Relaxed structures: Cmcm Sr2Ta2O7(010) on Pnma SnS(100)

3 cells of Sr2Ta2O7(010) on 4 of SnS(100), with [100] along [010]; the film is strained by +3.7% and +0.2% in the plane and −1.2% along its normal. The learned potential PET-MAD placed the film on the substrate, for up to three pairs of terminations. DFT then relaxed up to 6 Å on each side of the interface, with the rest of the substrate held and the rest of the film rigid, and the same atoms of each slab alone.

The interface (84 O, 32 S, 32 Sn, 24 Sr and 24 Ta atoms), relaxed in r2SCAN+rVV10:
196
Lattice="3.9622 0 0 0 17.7036 0 0 0 60.48" pbc="T T F"
Sn 2.967 3.968 6.802
Sn 2.967 8.394 6.802
Sn 2.967 12.82 6.802
Sn 2.967 17.246 6.802
S 0.986 2.235 7.165
S 0.986 6.661 7.165
S 0.986 11.087 7.165
S 0.986 15.512 7.165
S 2.965 0.009 9.366
S 2.965 4.435 9.366
S 2.965 8.861 9.366
S 2.965 13.287 9.366
Sn 0.98 1.739 9.714
Sn 0.98 6.165 9.714
Sn 0.98 10.591 9.714
Sn 0.98 15.017 9.714
Sn 2.972 2.769 12.412
Sn 2.972 7.195 12.412
Sn 2.972 11.621 12.412
Sn 2.972 16.047 12.412
S 0.991 0.069 12.759
S 0.991 4.495 12.759
S 0.991 8.921 12.759
S 0.991 13.347 12.759
S 2.972 2.282 15.003
S 2.972 6.708 15.003
S 2.972 11.134 15.003
S 2.972 15.56 15.003
Sn 0.991 0.557 15.349
Sn 0.991 4.982 15.349
Sn 0.991 9.408 15.349
Sn 0.991 13.834 15.349
Sn 2.972 3.869 17.994
Sn 2.972 8.295 17.994
Sn 2.972 12.721 17.994
Sn 2.972 17.147 17.994
S 0.991 2.144 18.34
S 0.991 6.569 18.34
S 0.991 10.995 18.34
S 0.991 15.421 18.34
S 2.972 4.356 20.585
S 2.972 8.782 20.585
S 2.972 13.208 20.585
S 2.972 17.634 20.585
Sn 0.991 1.656 20.931
Sn 0.991 6.082 20.931
Sn 0.991 10.508 20.931
Sn 0.991 14.934 20.931
Sn 2.975 2.858 23.467
Sn 2.973 16.053 23.475
Sn 2.976 11.562 23.649
S 0.992 0.071 23.779
S 0.994 4.554 23.827
Sn 2.978 7.177 23.808
S 0.994 13.327 23.851
S 0.996 8.923 24.068
S 2.975 2.251 26.059
S 2.973 15.641 26.087
Sn 0.996 0.521 26.322
S 2.979 11.184 26.288
S 2.979 6.549 26.431
Sn 0.993 13.915 26.37
Sn 1.001 4.71 26.549
Sn 0.999 9.418 26.69
O 1.018 10.795 29.126
O 1.019 4.968 29.185
O 1.021 16.746 29.247
Sr 3 12.256 29.26
O 1.02 2.058 29.391
O 1.021 13.829 29.42
O 1.019 7.97 29.468
Sr 3 6.437 29.619
Sr 3.001 0.444 29.681
Ta 1.021 3.562 30.418
Ta 1.021 15.345 30.446
Ta 1.02 9.5 30.466
O 3.002 3.713 30.76
O 3.001 9.639 30.78
O 3.002 15.52 30.792
O 1.021 5.3 32.025
O 1.021 11.169 32.046
O 1.022 17.107 32.035
O 1.02 2.367 32.173
O 1.02 8.27 32.199
O 1.021 14.173 32.206
Ta 1.022 0.793 33.313
Ta 1.021 6.691 33.309
Ta 1.021 12.585 33.301
Sr 3.003 3.735 33.355
Sr 3.002 9.64 33.374
Sr 3.003 15.512 33.372
O 3.002 0.821 33.513
O 3.002 6.704 33.515
O 3.002 12.605 33.521
O 1.023 2.297 34.798
O 1.02 5.254 34.802
O 1.023 8.198 34.798
O 1.02 11.155 34.802
O 1.023 14.099 34.798
O 1.02 17.056 34.802
O 3.002 3.773 36.058
O 3.002 9.674 36.058
O 3.002 15.575 36.058
Sr 3.002 0.823 36.213
Sr 3.002 6.724 36.213
Sr 3.002 12.625 36.213
Ta 1.021 3.773 36.29
Ta 1.021 9.674 36.29
Ta 1.021 15.575 36.29
O 1.02 2.285 37.489
O 1.023 5.26 37.49
O 1.02 8.186 37.489
O 1.023 11.161 37.49
O 1.02 14.087 37.489
O 1.023 17.062 37.49
O 3.002 0.823 38.787
O 3.002 6.724 38.787
O 3.002 12.625 38.787
Ta 1.021 0.821 39.094
Ta 1.021 6.723 39.094
Ta 1.021 12.624 39.094
O 1.022 2.187 40.363
O 1.021 5.355 40.36
O 1.022 8.088 40.363
O 1.021 11.257 40.36
O 1.022 13.989 40.363
O 1.021 17.158 40.36
Sr 3.002 3.77 40.489
Sr 3.002 9.672 40.489
Sr 3.002 15.573 40.489
Sr 1.022 0.82 42.53
Sr 1.022 6.721 42.53
Sr 1.022 12.622 42.53
O 3.003 2.405 42.661
O 3.002 5.137 42.655
O 3.003 8.306 42.661
O 3.002 11.038 42.655
O 3.003 14.207 42.661
O 3.002 16.939 42.655
Ta 3.002 3.773 43.925
Ta 3.002 9.674 43.925
Ta 3.002 15.575 43.925
O 1.021 3.775 44.232
O 1.021 9.676 44.232
O 1.021 15.578 44.232
O 3.002 2.313 45.532
O 3.004 5.234 45.532
O 3.002 8.214 45.532
O 3.004 11.135 45.532
O 3.002 14.115 45.532
O 3.004 17.037 45.532
Ta 3.002 0.823 46.73
Ta 3.002 6.724 46.73
Ta 3.002 12.625 46.73
Sr 1.021 3.774 46.804
Sr 1.021 9.675 46.804
Sr 1.021 15.576 46.804
O 1.021 0.823 46.959
O 1.021 6.724 46.959
O 1.021 12.625 46.959
O 3.005 2.297 48.22
O 3.001 5.254 48.224
O 3.005 8.198 48.22
O 3.001 11.155 48.224
O 3.005 14.099 48.22
O 3.001 17.056 48.224
O 1.021 3.773 49.481
O 1.021 9.674 49.481
O 1.021 15.575 49.481
Sr 1.027 0.822 49.666
Ta 3.007 3.773 49.704
Sr 1.027 6.723 49.666
Ta 3.007 9.674 49.704
Sr 1.027 12.625 49.666
Ta 3.007 15.575 49.704
O 2.999 2.308 50.925
O 3.002 5.249 50.913
O 2.999 8.21 50.925
O 3.002 11.15 50.913
O 2.999 14.111 50.925
O 3.002 17.051 50.913
O 1.022 0.82 52.244
O 1.022 6.721 52.244
O 1.022 12.622 52.244
Ta 3.005 0.806 52.626
Ta 3.005 6.708 52.626
Ta 3.005 12.609 52.626
Sr 1.022 3.744 53.205
Sr 1.022 9.645 53.205
Sr 1.022 15.546 53.205
O 3.005 2.276 53.717
O 3.004 5.228 53.701
O 3.005 8.177 53.717
O 3.004 11.129 53.701
O 3.005 14.078 53.717
O 3.004 17.03 53.701

The strained slab of Cmcm Sr2Ta2O7(010) alone (84 O, 24 Sr and 24 Ta atoms), relaxed in r2SCAN+rVV10:
132
Lattice="3.9622 0 0 0 17.7036 0 0 0 38.4" pbc="T T F"
O 1.026 2.708 6.94
O 1.026 8.609 6.94
O 1.026 14.511 6.94
O 1.026 5.645 7.17
O 1.026 11.546 7.17
O 1.026 17.448 7.169
Sr 3.007 1.334 7.518
Sr 3.007 7.235 7.519
Sr 3.007 13.136 7.519
Ta 1.026 4.107 8.134
Ta 1.026 10.008 8.134
Ta 1.026 15.91 8.134
O 3.007 3.914 8.514
O 3.007 9.815 8.514
O 3.007 15.717 8.514
O 1.025 2.226 9.745
O 1.025 8.127 9.745
O 1.025 14.028 9.745
O 1.026 5.182 9.953
O 1.026 11.083 9.953
O 1.026 16.984 9.953
Ta 1.026 0.868 11.058
Sr 3.007 3.837 11.093
Ta 1.025 6.769 11.058
Sr 3.007 9.738 11.093
Ta 1.025 12.671 11.058
Sr 3.008 15.639 11.093
O 3.006 0.848 11.258
O 3.006 6.75 11.258
O 3.006 12.651 11.258
O 1.027 2.301 12.542
O 1.023 5.258 12.546
O 1.027 8.202 12.542
O 1.023 11.159 12.546
O 1.027 14.103 12.542
O 1.023 17.06 12.546
O 3.006 3.777 13.802
O 3.006 9.678 13.802
O 3.006 15.58 13.802
Sr 3.005 0.827 13.957
Ta 1.024 3.777 14.034
Sr 3.005 6.728 13.957
Ta 1.024 9.678 14.034
Sr 3.005 12.629 13.957
Ta 1.024 15.579 14.034
O 1.023 2.289 15.233
O 1.026 5.264 15.233
O 1.023 8.19 15.233
O 1.026 11.165 15.233
O 1.023 14.091 15.233
O 1.026 17.067 15.233
O 3.006 0.827 16.53
O 3.006 6.728 16.53
O 3.006 12.63 16.53
Ta 1.024 0.826 16.838
Ta 1.024 6.727 16.838
Ta 1.024 12.628 16.838
O 1.025 2.191 18.106
O 1.024 5.359 18.104
O 1.025 8.092 18.106
O 1.024 11.261 18.104
O 1.025 13.993 18.106
O 1.024 17.162 18.104
Sr 3.006 3.775 18.233
Sr 3.006 9.676 18.233
Sr 3.006 15.577 18.233
Sr 1.025 0.824 20.274
Sr 1.025 6.725 20.274
Sr 1.025 12.626 20.274
O 3.007 2.409 20.405
O 3.005 5.141 20.399
O 3.007 8.31 20.405
O 3.005 11.042 20.399
O 3.007 14.211 20.405
O 3.005 16.943 20.399
Ta 3.006 3.777 21.669
Ta 3.006 9.678 21.669
Ta 3.006 15.579 21.669
O 1.025 3.779 21.976
O 1.025 9.68 21.976
O 1.025 15.582 21.976
O 3.005 2.317 23.276
O 3.007 5.238 23.276
O 3.005 8.218 23.276
O 3.007 11.139 23.276
O 3.005 14.119 23.276
O 3.007 17.041 23.276
Ta 3.006 0.827 24.474
Sr 1.024 3.778 24.548
Ta 3.006 6.728 24.474
Sr 1.024 9.679 24.548
Ta 3.006 12.629 24.474
Sr 1.024 15.581 24.548
O 1.025 0.827 24.703
O 1.025 6.728 24.703
O 1.025 12.629 24.703
O 3.008 2.301 25.964
O 3.004 5.258 25.968
O 3.008 8.202 25.964
O 3.004 11.159 25.968
O 3.008 14.103 25.964
O 3.004 17.06 25.968
O 1.025 3.777 27.224
O 1.025 9.678 27.224
O 1.025 15.58 27.224
Sr 1.03 0.826 27.41
Ta 3.01 3.777 27.448
Sr 1.03 6.728 27.41
Ta 3.01 9.678 27.448
Sr 1.03 12.629 27.41
Ta 3.01 15.579 27.448
O 3.003 2.312 28.668
O 3.006 5.253 28.656
O 3.003 8.214 28.668
O 3.006 11.154 28.656
O 3.003 14.115 28.668
O 3.006 17.055 28.656
O 1.026 0.824 29.988
O 1.026 6.725 29.988
O 1.026 12.626 29.988
Ta 3.009 0.81 30.37
Ta 3.009 6.712 30.37
Ta 3.009 12.613 30.37
Sr 1.026 3.748 30.949
Sr 1.026 9.649 30.949
Sr 1.026 15.551 30.949
O 3.007 5.232 31.445
O 3.007 11.133 31.445
O 3.007 17.034 31.445
O 3.008 2.28 31.461
O 3.008 8.181 31.461
O 3.008 14.082 31.461
